Relaxed surfaces of NaCaSb (P-62m)

Miller indices refer to the conventional cell with roughly a = 8.0 Å, c = 4.7 Å. A slab's termination, or an adsorbate's site, needn't be the most stable one. Unless it was free, the lattice is the bulk crystal's, which may come from another functional.

A (10-11) slab (18 Ca, 18 Na and 18 Sb atoms), relaxed in r2SCAN+rVV10 with the first 20 atoms held:
54
Lattice="9.2328 0 0 2.3664 14.368 0 0 0 26.6272" pbc="T T F"
Na 9.001 6.567 11.379
Na 5.568 13.751 11.379
Ca 6.403 1.226 11.706
Ca 2.969 8.41 11.706
Na 0.696 1.406 12.32
Na 6.495 8.59 12.32
Sb 8.166 3.903 12.669
Sb 4.733 11.087 12.669
Sb 3.55 1.696 13.314
Ca 2.123 4.681 13.314
Sb 9.349 8.88 13.314
Ca 7.923 11.865 13.314
Sb 4.733 6.674 13.958
Sb 10.532 13.858 13.958
Na 5.568 3.735 14.307
Na 2.135 10.919 14.307
Ca 7.923 6.365 14.921
Ca 4.489 13.549 14.921
Na 5.568 0.514 15.248
Na 2.135 7.698 15.248
Na 3.037 12.441 7.415
Na 4.347 7.226 8.181
Ca 4.222 0.435 8.331
Ca 9.979 7.543 8.286
Na 7.611 0.384 8.364
Sb 5.988 2.84 8.908
Sb 2.663 9.895 8.857
Sb 1.227 0.5 9.225
Sb 7.066 7.722 9.314
Ca 8.965 3.546 9.613
Ca 5.663 10.582 9.655
Sb 2.333 5.614 10.085
Sb 8.159 12.774 10.063
Na 3.208 2.767 10.35
Na 9.056 9.92 10.323
Ca 5.619 5.268 10.935
Ca 2.165 12.414 10.999
Ca 5.321 9.5 15.636
Ca 8.697 2.333 15.687
Na 2.913 2.601 16.249
Na 8.75 9.8 16.336
Sb 1.264 5.095 16.539
Sb 7.07 12.261 16.568
Ca 4.535 5.643 16.961
Ca 10.312 13.016 17.031
Sb 5.887 2.762 17.29
Sb 2.504 9.92 17.429
Sb 1.13 0.514 17.714
Sb 6.96 7.541 17.773
Ca 4.142 0.429 18.31
Ca 9.958 7.499 18.332
Na 4.4 12.089 18.263
Na 7.975 4.529 18.449
Na 4.761 8.857 19.228

A (30-31) slab (30 Ca, 30 Na and 30 Sb atoms), relaxed in r2SCAN+rVV10 with the first 30 atoms held:
90
Lattice="7.9622 0 0 0 31.2528 0 0 0 25.333" pbc="T T F"
Ca 5.635 0.319 11.127
Ca 1.654 15.945 11.127
Na 6.994 13.324 11.161
Na 3.012 28.95 11.161
Sb 0 10.486 11.635
Ca 4.654 10.486 11.635
Ca 0.673 26.113 11.635
Sb 3.981 26.113 11.635
Ca 1.654 5.028 12.144
Na 6.994 7.649 12.11
Ca 5.635 20.654 12.144
Na 3.012 23.275 12.11
Sb 0 2.166 12.667
Sb 3.981 7.375 12.667
Na 1.937 12.584 12.667
Sb 3.981 17.792 12.667
Sb 0 23.001 12.667
Na 5.918 28.21 12.667
Na 3.012 1.892 13.224
Ca 5.635 4.513 13.189
Na 6.994 17.518 13.224
Ca 1.654 20.14 13.189
Sb 0 14.681 13.698
Ca 4.654 14.681 13.698
Ca 0.673 30.307 13.698
Sb 3.981 30.307 13.698
Ca 1.654 9.222 14.206
Na 6.994 11.843 14.172
Ca 5.635 24.848 14.206
Na 3.012 27.47 14.172
Na 6.885 30.204 7.538
Sb 7.7 1.693 7.593
Ca 4.672 1.639 7.73
Na 2.738 15.013 7.744
Na 1.421 4.171 8.122
Na 5.979 20.016 8.344
Ca 5.628 12.328 8.412
Ca 1.652 27.899 8.447
Sb 7.906 14.474 8.544
Sb 3.996 29.927 8.517
Sb 4.02 9.732 8.586
Sb 0.087 25.203 8.595
Na 3.087 24.482 8.697
Na 6.993 8.87 8.798
Ca 1.779 11.858 9.291
Ca 5.801 27.409 9.338
Sb 3.894 21.706 9.654
Sb 7.818 6.142 9.777
Ca 4.698 6.351 9.761
Ca 0.775 22.067 9.776
Ca 1.517 0.794 9.928
Na 2.881 18.991 9.946
Na 6.874 3.364 9.963
Sb 3.802 3.2 10.333
Ca 5.936 16.363 10.27
Na 1.913 8.331 10.414
Na 5.889 23.945 10.417
Sb 3.955 13.86 10.536
Sb 7.888 18.886 10.491
Sb 0 29.215 10.71
Sb 3.981 11.579 14.623
Sb 3.907 21.907 14.842
Sb 7.936 26.933 14.797
Na 5.894 1.21 14.919
Na 1.908 16.849 14.916
Sb 7.783 6.341 15
Ca 1.955 24.43 15.063
Na 2.892 6.177 15.37
Ca 5.498 8.747 15.405
Na 6.862 21.802 15.387
Ca 0.716 3.19 15.573
Sb 3.837 3.399 15.556
Ca 4.757 18.726 15.557
Sb 7.875 19.087 15.679
Ca 1.82 13.384 15.995
Ca 5.76 28.935 16.042
Na 3.012 0.671 16.535
Na 7.068 16.312 16.637
Sb 4.068 15.591 16.738
Sb 0.039 31.062 16.747
Sb 0.015 10.867 16.816
Sb 3.925 26.32 16.789
Ca 5.633 12.895 16.886
Ca 1.647 28.465 16.921
Na 1.998 20.778 16.989
Na 5.403 5.37 17.211
Ca 0.69 7.902 17.603
Na 6.719 25.78 17.589
Sb 3.719 7.848 17.74
Na 2.904 10.59 17.795

A (20-21) slab (24 Ca, 24 Na and 24 Sb atoms), relaxed in r2SCAN+rVV10 with the first 34 atoms held:
72
Lattice="12.2797 0 0 -5.1627 15.0643 0 0 0 26.1184" pbc="T T F"
Ca -1.875 6.026 11.203
Sb 7.117 6.647 11.209
Ca -4.456 13.558 11.203
Sb 4.536 14.18 11.209
Na 2.302 1.813 11.635
Na -0.279 9.345 11.635
Sb 5.338 1.829 11.672
Na 7.745 3.678 11.709
Ca 4.265 4.959 11.672
Sb 2.756 9.361 11.672
Na 5.164 11.21 11.709
Ca 1.684 12.491 11.672
Ca 11.041 2.035 12.141
Sb 0.977 4.543 12.134
Ca 8.46 9.568 12.141
Sb -1.604 12.075 12.134
Na 7.745 0.606 13.059
Na 5.164 8.139 13.059
Sb 0.977 0.335 13.984
Ca 1.684 7.245 13.978
Sb -1.604 7.867 13.984
Ca -0.898 14.777 13.978
Na 5.861 3.033 14.409
Sb 8.896 3.049 14.447
Ca 7.824 6.178 14.447
Na 3.279 10.565 14.409
Sb 6.315 10.581 14.447
Ca 5.242 13.711 14.447
Na -0.976 4.898 14.484
Na -3.558 12.43 14.484
Ca 2.32 3.255 14.915
Sb 4.536 5.763 14.909
Ca -0.261 10.787 14.915
Sb 1.954 13.295 14.909
Na -4.338 13.269 7.399
Na 1.357 9.799 8.425
Sb 3.783 5.46 8.514
Na 8.363 8.203 8.504
Sb 1.152 12.929 8.514
Na 10.832 0.727 8.628
Na 3.896 2.407 8.554
Ca 6.798 4.751 8.822
Ca 4.118 12.233 8.888
Sb 1.436 0.678 8.97
Ca 0.601 3.791 9.045
Sb -1.085 8.129 9.027
Ca -1.722 11.146 9.138
Sb 7.022 10.891 9.206
Sb 9.57 3.317 9.344
Ca 7.517 0.682 9.612
Ca 4.959 8.185 9.594
Na 1.549 6.94 10.097
Na -1.063 14.478 10.052
Na 11.335 1.889 16.005
Na 8.776 9.421 16.078
Ca 7.867 0.808 16.495
Ca 5.312 8.296 16.536
Sb 4.63 1.63 16.77
Sb 2.021 9.171 16.916
Ca -0.952 7.197 16.986
Sb 0.401 4.428 17.095
Sb -2.17 12.067 17.146
Ca -3.43 15.044 17.074
Ca 3.467 12.027 17.242
Ca 5.96 4.449 17.287
Na 0.071 13.879 17.497
Na 9.695 4.239 17.63
Na 2.592 6.222 17.608
Sb 7.944 6.831 17.609
Na 7.132 11.933 17.616
Sb 5.35 14.423 17.598
Na -0.167 10.484 18.715

A (10-10) slab (6 Ca, 6 Na and 6 Sb atoms), relaxed in r2SCAN+rVV10:
18
Lattice="4.6742 0 0 0 7.9622 0 0 0 27.6457" pbc="T T F"
Ca 2.337 1.908 7.798
Sb 0 0.102 8.209
Na 0 5.098 8.465
Sb 2.337 4.016 10.221
Ca 2.337 7.287 10.388
Na 0 2.095 10.48
Na 0 4.996 11.957
Sb 0 0.017 12.758
Ca 2.337 2.355 13.233
Ca 2.337 6.336 14.413
Sb 0 3.998 14.888
Na 0 1.015 15.688
Na 0 6.076 17.166
Ca 2.337 3.306 17.257
Sb 2.337 0.035 17.425
Na 0 1.117 19.181
Sb 0 4.083 19.436
Ca 2.337 5.889 19.848

A (10-11) slab (30 Ca, 30 Na and 30 Sb atoms), relaxed in r2SCAN+rVV10 with the first 32 atoms held:
90
Lattice="9.2328 0 0 2.3664 14.368 0 0 0 34.3654" pbc="T T F"
Sb 4.733 6.674 13.958
Sb 10.532 13.858 13.958
Na 5.568 3.735 14.307
Na 2.135 10.919 14.307
Ca 7.923 6.365 14.921
Ca 4.489 13.549 14.921
Na 5.568 0.514 15.248
Na 2.135 7.698 15.248
Ca 8.769 2.357 15.575
Ca 5.336 9.541 15.575
Na 3.062 2.537 16.19
Na 8.862 9.721 16.19
Sb 1.3 5.033 16.538
Sb 7.099 12.217 16.538
Sb 5.916 2.827 17.183
Ca 4.489 5.812 17.183
Sb 2.483 10.011 17.183
Ca 10.289 12.996 17.183
Sb 1.3 0.621 17.828
Sb 7.099 7.805 17.828
Na 7.935 4.865 18.176
Na 4.501 12.049 18.176
Ca 4.489 0.312 18.79
Ca 10.289 7.496 18.79
Na 7.935 1.645 19.117
Na 4.501 8.829 19.117
Ca 1.903 3.488 19.444
Ca 7.702 10.672 19.444
Na 5.428 3.668 20.059
Na 1.995 10.852 20.059
Sb 3.666 6.164 20.407
Sb 9.466 13.348 20.407
Na 3.012 12.415 7.418
Na 4.326 7.207 8.195
Ca 9.964 7.527 8.319
Ca 4.212 0.411 8.352
Na 7.596 0.38 8.403
Sb 5.967 2.834 8.937
Sb 2.66 9.874 8.875
Sb 1.215 0.476 9.213
Sb 7.048 7.686 9.323
Ca 8.926 3.58 9.649
Ca 5.649 10.574 9.694
Sb 2.298 5.608 10.12
Sb 8.14 12.772 10.094
Na 3.171 2.764 10.314
Na 9.043 9.915 10.311
Ca 5.591 5.253 10.964
Ca 2.151 12.378 11.018
Na 5.507 13.726 11.415
Na 8.951 6.586 11.468
Ca 6.362 1.248 11.74
Ca 2.995 8.38 11.728
Na 0.683 1.36 12.241
Na 6.531 8.533 12.303
Sb 8.186 3.897 12.737
Sb 4.756 11.069 12.729
Sb 3.501 1.71 13.281
Ca 2.119 4.679 13.324
Sb 9.35 8.928 13.288
Ca 7.93 11.869 13.323
Sb 8.276 3.997 21.04
Ca 6.85 6.945 21.03
Sb 4.837 11.177 21.122
Ca 3.426 14.123 21.053
Sb 3.653 1.722 21.634
Sb 9.472 8.917 21.632
Na 1.096 5.944 22.05
Na 6.904 13.151 22.137
Ca 6.858 1.481 22.622
Ca 3.437 8.589 22.645
Na 1.08 2.814 22.898
Na 6.932 10.005 22.948
Ca 4.222 4.593 23.395
Ca 10.1 11.764 23.353
Na 7.67 4.877 23.979
Na 4.26 12.078 24.128
Sb 6.027 7.366 24.237
Sb 0.216 0.182 24.276
Ca 3.44 0.957 24.732
Ca 9.286 7.913 24.66
Sb 1.422 5.016 25.011
Sb 7.27 12.174 25.182
Sb 5.881 2.79 25.422
Sb 2.479 9.788 25.496
Ca 8.894 2.696 26.017
Ca 5.489 9.747 26.042
Na 9.145 14.361 25.97
Na 3.502 6.791 26.167
Na 9.528 11.109 26.97
